Relaxed surfaces of Ti8C4N3 (C2/m)

Miller indices refer to the conventional cell with roughly a = 8.6 Å, b = 8.6 Å, c = 6.1 Å, beta = 134.9°. A slab's termination, or an adsorbate's site, needn't be the most stable one. Unless it was free, the lattice is the bulk crystal's, which may come from another functional.

A (001) slab with Cl added as an adsorbate (C8ClN6Ti16), relaxed in RPBE with the first 15 atoms held:
31
Lattice="6.1054 0 0 -0.0103 6.1054 0 0 0 21.2342" pbc="T T F"
C 3.065 3.071 6.128
C 6.097 3.067 6.092
Ti 4.584 4.592 6.121
C 3.057 6.103 6.092
Ti 1.524 1.526 6.206
N 6.086 6.097 6.159
Ti 4.58 1.534 6.286
Ti 1.527 4.582 6.286
Ti 3.012 0.047 8.313
Ti 0.052 0.052 8.315
C 1.527 1.529 8.313
N 4.579 1.529 8.313
Ti 0.042 3.012 8.313
Ti 3.001 3.007 8.31
N 1.522 4.582 8.313
Ti 1.531 1.533 10.382
Ti 4.594 1.508 10.44
Ti 1.5 4.596 10.44
C 0 0 10.485
N 3.048 3.054 10.491
C 6.099 3.053 10.489
Ti 4.568 4.576 10.478
C 3.043 6.105 10.489
Ti 3.098 3.105 12.512
Ti 6.042 3.104 12.547
Ti 3.093 6.048 12.547
Ti 6.037 6.047 12.549
C 4.565 4.573 12.641
N 4.566 1.529 12.674
N 1.52 4.569 12.674
Cl 1.526 1.528 14.157
